Relaxed surfaces of CoZnS2 (I-42d)

Miller indices refer to the conventional cell with roughly a = 5.3 Å, c = 10.6 Å. A slab's termination, or an adsorbate's site, needn't be the most stable one. Unless it was free, the lattice is the bulk crystal's, which may come from another functional.

A (110) slab with CO added as an adsorbate (1 C, 6 Co, 1 O, 12 S and 6 Zn atoms), relaxed in r2SCAN+rVV10 with the first 12 atoms held:
26
Lattice="6.4771 0 0 -2.126 6.1183 0 0 0 23.4756" pbc="T T F"
S -1.083 5.351 5.619
S 3.244 2.345 5.696
Co 5.259 3.176 6.114
Zn 2.99 0.171 6.212
Co 2.252 3.011 7.611
Zn -2.057 6.064 7.573
S 0.093 2.283 7.681
S 2.228 5.278 7.726
S 3.274 2.227 9.487
Zn -1.016 3.023 9.587
S -0.992 5.351 9.558
Co 1.162 6.075 9.575
Zn 2.228 3.021 11.408
S 2.254 5.349 11.412
Co -2.072 6.075 11.404
S 0.038 2.226 11.487
S 3.331 2.284 13.321
S -1.004 5.274 13.25
Co -0.985 3.008 13.356
Zn 1.191 6.05 13.391
Zn 6.236 0.17 14.767
Co 2.178 3.057 15.099
S 0.058 2.353 15.229
S 2.175 5.307 15.326
C 3.03 2.418 16.624
O 3.502 2.069 17.595

A (110) slab (6 Co, 12 S and 6 Zn atoms), relaxed in r2SCAN+rVV10 with the first 12 atoms held:
24
Lattice="6.4771 0 0 -2.126 6.1183 0 0 0 23.4756" pbc="T T F"
S -1.083 5.351 5.619
S 3.244 2.345 5.696
Co 5.259 3.176 6.114
Zn 2.99 0.171 6.212
Co 2.252 3.011 7.611
Zn -2.057 6.064 7.573
S 0.093 2.283 7.681
S 2.228 5.278 7.726
S 3.274 2.227 9.487
Zn -1.016 3.023 9.587
S -0.992 5.351 9.558
Co 1.162 6.075 9.575
Zn 2.214 3.027 11.389
S 2.243 5.354 11.422
Co -2.08 6.077 11.403
S 0.03 2.228 11.492
S 3.322 2.288 13.3
S -1.023 5.287 13.258
Co -0.997 3.02 13.362
Zn 1.17 6.068 13.399
Zn 6.215 0.182 14.776
Co 2.017 3.179 14.87
S -0.004 2.358 15.28
S 2.141 5.355 15.358

A (110) slab (6 Co, 12 S and 6 Zn atoms), relaxed in HSE06+D4 with the first 12 atoms held:
24
Lattice="6.4771 0 0 -2.126 6.1183 0 0 0 23.4756" pbc="T T F"
S -1.083 5.351 5.619
S 3.244 2.345 5.696
Co 5.259 3.176 6.114
Zn 2.99 0.171 6.212
Co 2.252 3.011 7.611
Zn -2.057 6.064 7.573
S 0.093 2.283 7.681
S 2.228 5.278 7.726
S 3.274 2.227 9.487
Zn -1.016 3.023 9.587
S -0.992 5.351 9.558
Co 1.162 6.075 9.575
Zn 2.228 3.013 11.403
Co -2.075 6.079 11.435
S 0.035 2.252 11.501
S 2.233 5.333 11.463
S 3.312 2.261 13.325
S -1.012 5.303 13.328
Co -0.991 3.012 13.426
Zn 1.187 6.049 13.447
Zn 6.239 0.162 14.877
Co 2.043 3.143 14.977
S -0.015 2.34 15.389
S 2.145 5.35 15.426

A (110) slab with CO added as an adsorbate (1 C, 6 Co, 1 O, 12 S and 6 Zn atoms), relaxed in HSE06+D4 with the first 12 atoms held:
26
Lattice="6.4771 0 0 -2.126 6.1183 0 0 0 23.4756" pbc="T T F"
S -1.083 5.351 5.619
S 3.244 2.345 5.696
Co 5.259 3.176 6.114
Zn 2.99 0.171 6.212
Co 2.252 3.011 7.611
Zn -2.057 6.064 7.573
S 0.093 2.283 7.681
S 2.228 5.278 7.726
S 3.274 2.227 9.487
Zn -1.016 3.023 9.587
S -0.992 5.351 9.558
Co 1.162 6.075 9.575
Zn 2.231 3.008 11.416
Co -2.076 6.077 11.431
S 0.037 2.249 11.497
S 2.235 5.33 11.457
S 3.305 2.263 13.34
S -1.01 5.298 13.32
Co -0.993 3.008 13.414
Zn 1.19 6.042 13.432
Zn 6.238 0.158 14.863
Co 2.155 3.058 15.144
S 0.013 2.338 15.357
S 2.151 5.321 15.401
C 3.079 2.371 16.756
O 3.517 2.048 17.735
